Relaxed structures from a DFT study of one Cu atom on free-standing pristine monolayer h-BN

They can include metastable forms and reference structures, such as a clean host or a free molecule. Learned potentials proposed many of the starting structures, and made any amorphous part.

A slab (B36CuN36, net moment 1 μB), relaxed in r2SCAN+rVV10:
73
Lattice="14.9964 0 0 -7.4982 12.9873 0 0 0 14" pbc="T T F"
N 1.252 0.721 5.933
N 3.749 0.722 5.917
N 6.247 0.721 5.912
N 8.745 0.722 5.915
N 11.242 0.721 5.931
B 2.502 1.444 5.927
B 4.998 1.443 5.916
B 7.496 1.443 5.914
B 9.992 1.444 5.923
N 0 2.889 5.933
N 2.499 2.887 5.925
N 4.998 2.886 5.916
N 7.496 2.886 5.913
N 9.995 2.886 5.92
N 12.494 2.889 5.93
B -1.251 3.611 5.931
B 1.252 3.611 5.927
B 3.749 3.608 5.92
B 6.247 3.608 5.914
B 8.745 3.608 5.915
B 11.242 3.611 5.922
N -1.251 5.051 5.918
N 1.249 5.052 5.918
N 3.748 5.051 5.917
N 6.247 5.051 5.912
N 8.746 5.051 5.91
N 11.245 5.052 5.912
B -2.501 5.773 5.913
B -0.001 5.773 5.916
B 2.499 5.773 5.917
B 4.998 5.772 5.915
B 7.496 5.772 5.911
B 9.995 5.773 5.91
N -2.501 7.215 5.907
N -0.001 7.215 5.91
N 2.498 7.215 5.913
N 4.997 7.215 5.914
N 7.497 7.215 5.911
N 9.996 7.215 5.907
B -3.751 7.937 5.907
B -1.251 7.937 5.908
B 1.248 7.937 5.912
B 3.748 7.935 5.915
B 6.247 7.935 5.915
B 8.747 7.935 5.91
N -3.751 9.38 5.907
N -1.251 9.38 5.906
N 1.248 9.38 5.91
N 3.747 9.378 5.916
N 6.247 9.379 5.92
N 8.747 9.378 5.912
B -5 10.1 5.913
B -2.501 10.101 5.908
B -0.002 10.101 5.909
B 2.497 10.1 5.916
B 4.996 10.097 5.923
B 7.498 10.096 5.922
N -5 11.544 5.917
N -2.501 11.544 5.909
N -0.002 11.544 5.91
N 2.497 11.544 5.918
N 4.995 11.541 5.931
N 7.499 11.541 5.931
B -6.247 12.264 5.931
B -3.75 12.266 5.916
B -1.251 12.266 5.911
B 1.247 12.266 5.915
B 3.745 12.264 5.931
N 13.745 0.722 6.001
B 0.015 1.452 5.968
B 12.479 1.452 5.966
B 6.247 12.247 5.966
Cu 13.747 0.723 8.094

A slab (B36CuN36, net moment 1 μB), relaxed in r2SCAN+rVV10:
73
Lattice="14.9964 0 0 -7.4982 12.9873 0 0 0 14" pbc="T T F"
N 1.25 0.745 5.923
N 3.749 0.742 5.917
N 6.248 0.742 5.915
N 8.746 0.742 5.917
N 11.245 0.742 5.92
N 13.744 0.745 5.924
B -0.001 1.466 5.924
B 2.502 1.466 5.918
B 4.999 1.464 5.917
B 7.497 1.463 5.918
B 9.995 1.464 5.919
B 12.492 1.466 5.92
N -0.001 2.906 5.913
N 2.499 2.907 5.913
N 4.998 2.906 5.917
N 7.497 2.906 5.92
N 9.996 2.906 5.918
N 12.495 2.907 5.914
B -1.252 3.628 5.913
B 1.249 3.628 5.913
B 3.749 3.628 5.916
B 6.248 3.627 5.92
B 8.746 3.627 5.92
B 11.245 3.628 5.916
N -1.251 5.071 5.91
N 1.248 5.071 5.91
N 3.748 5.07 5.915
N 6.247 5.07 5.921
N 8.747 5.07 5.92
N 11.246 5.07 5.914
B -2.501 5.792 5.912
B -0.001 5.792 5.91
B 2.498 5.792 5.913
B 4.997 5.791 5.919
B 7.497 5.79 5.923
B 9.996 5.791 5.918
N -2.501 7.235 5.911
N -0.001 7.235 5.909
N 2.498 7.235 5.913
N 4.997 7.234 5.919
N 7.497 7.234 5.925
N 9.997 7.234 5.917
B -3.75 7.955 5.915
B -1.251 7.956 5.91
B 1.248 7.956 5.911
B 3.747 7.955 5.918
B 6.246 7.952 5.925
B 8.748 7.952 5.924
N -3.75 9.399 5.915
N -1.251 9.399 5.91
N 1.248 9.399 5.911
N 3.747 9.399 5.918
N 6.245 9.396 5.928
N 8.749 9.396 5.927
B -4.997 10.119 5.926
B -2.5 10.121 5.913
B -0.001 10.121 5.911
B 2.497 10.121 5.915
B 4.995 10.119 5.928
N -4.996 11.564 5.923
N -2.499 11.564 5.912
N -0.001 11.564 5.912
N 2.497 11.564 5.915
N 4.994 11.564 5.926
B -3.746 12.287 5.918
B -1.25 12.286 5.913
B 1.247 12.286 5.915
B 3.743 12.287 5.921
B 7.497 10.102 5.962
N 7.497 11.564 5.995
B -6.234 12.295 5.958
B 6.231 12.295 5.96
Cu 7.495 11.563 8.091

A slab (B36CuN36, net moment 1 μB), relaxed in r2SCAN+rVV10:
73
Lattice="14.9964 0 0 -7.4982 12.9873 0 0 0 14" pbc="T T F"
N 1.251 0.699 5.921
N 3.748 0.702 5.913
N 6.247 0.702 5.91
N 8.746 0.702 5.91
N 11.246 0.702 5.913
N 13.743 0.699 5.922
B 2.501 1.422 5.923
B 4.999 1.423 5.913
B 7.497 1.424 5.911
B 9.995 1.423 5.913
B 12.493 1.422 5.924
N 2.502 2.866 5.924
N 4.999 2.867 5.913
N 7.497 2.866 5.911
N 9.995 2.866 5.913
N 12.492 2.866 5.925
B 3.752 3.589 5.92
B 6.248 3.588 5.913
B 8.746 3.588 5.913
B 11.241 3.589 5.921
N -1.253 5.034 5.929
N 1.25 5.034 5.929
N 3.749 5.032 5.92
N 6.248 5.031 5.914
N 8.746 5.031 5.914
N 11.245 5.032 5.921
B -2.504 5.756 5.924
B -0.001 5.756 5.931
B 2.502 5.756 5.923
B 4.999 5.753 5.917
B 7.497 5.753 5.915
B 9.995 5.753 5.918
N -2.501 7.197 5.918
N -0.001 7.196 5.922
N 2.499 7.197 5.918
N 4.998 7.196 5.915
N 7.497 7.196 5.913
N 9.996 7.196 5.915
B -3.751 7.918 5.916
B -1.252 7.918 5.92
B 1.249 7.918 5.919
B 3.749 7.918 5.915
B 6.248 7.917 5.914
B 8.746 7.917 5.914
N -3.75 9.36 5.912
N -1.251 9.36 5.915
N 1.248 9.36 5.915
N 3.748 9.36 5.912
N 6.247 9.36 5.912
N 8.747 9.36 5.912
B -5 10.08 5.912
B -2.501 10.082 5.913
B -0.001 10.082 5.914
B 2.498 10.082 5.913
B 4.997 10.08 5.912
B 7.497 10.08 5.913
N -4.999 11.523 5.91
N -2.501 11.525 5.91
N -0.001 11.525 5.911
N 2.498 11.525 5.91
N 4.997 11.523 5.91
N 7.497 11.523 5.914
B -6.249 12.241 5.916
B -3.75 12.245 5.912
B -1.251 12.246 5.911
B 1.248 12.246 5.911
B 3.747 12.245 5.912
B 6.246 12.241 5.916
B -0.001 1.405 5.957
N -0.001 2.866 5.995
B -1.267 3.597 5.961
B 1.265 3.597 5.961
Cu -0.002 2.86 8.09

A slab (B36CuN36, net moment 1 μB), relaxed in r2SCAN+rVV10:
73
Lattice="14.9964 0 0 -7.4982 12.9873 0 0 0 14" pbc="T T F"
N 3.739 0.714 5.927
N 6.236 0.715 5.912
N 8.734 0.715 5.911
N 11.232 0.715 5.916
N 13.729 0.714 5.929
B 4.99 1.438 5.92
B 7.486 1.437 5.913
B 9.983 1.437 5.914
B 12.479 1.437 5.923
N -0.015 2.882 5.928
N 2.487 2.882 5.928
N 4.986 2.88 5.919
N 7.485 2.879 5.913
N 9.983 2.879 5.914
N 12.482 2.88 5.92
B -1.267 3.604 5.92
B 1.236 3.604 5.927
B 3.739 3.604 5.921
B 6.236 3.601 5.916
B 8.734 3.601 5.914
B 11.232 3.601 5.916
N -1.264 5.045 5.911
N 1.236 5.044 5.914
N 3.736 5.045 5.914
N 6.235 5.044 5.913
N 8.734 5.044 5.912
N 11.233 5.044 5.911
B -2.514 5.766 5.909
B -0.014 5.766 5.911
B 2.486 5.766 5.913
B 4.986 5.766 5.913
B 7.485 5.765 5.913
B 9.984 5.765 5.912
N -2.513 7.208 5.905
N -0.014 7.208 5.905
N 2.486 7.208 5.908
N 4.985 7.208 5.911
N 7.484 7.208 5.913
N 9.984 7.208 5.911
B -3.763 7.928 5.909
B -1.264 7.93 5.905
B 1.236 7.93 5.907
B 3.735 7.93 5.91
B 6.235 7.928 5.913
B 8.734 7.928 5.915
N -3.762 9.371 5.909
N -1.263 9.373 5.904
N 1.236 9.373 5.905
N 3.735 9.373 5.91
N 6.234 9.371 5.914
N 8.734 9.371 5.918
B -5.012 10.089 5.919
B -2.513 10.093 5.909
B -0.014 10.094 5.906
B 2.486 10.094 5.909
B 4.985 10.093 5.915
B 7.483 10.089 5.921
N -5.01 11.534 5.926
N -2.513 11.537 5.912
N -0.014 11.537 5.907
N 2.486 11.537 5.91
N 4.985 11.537 5.917
N 7.482 11.534 5.929
B -3.76 12.257 5.926
B -1.262 12.259 5.912
B 1.236 12.259 5.91
B 3.734 12.259 5.916
B 6.232 12.257 5.929
N 1.236 0.715 6.001
B -0.03 1.445 5.965
B 2.502 1.445 5.963
B -6.262 12.24 5.964
Cu 1.227 0.707 8.096
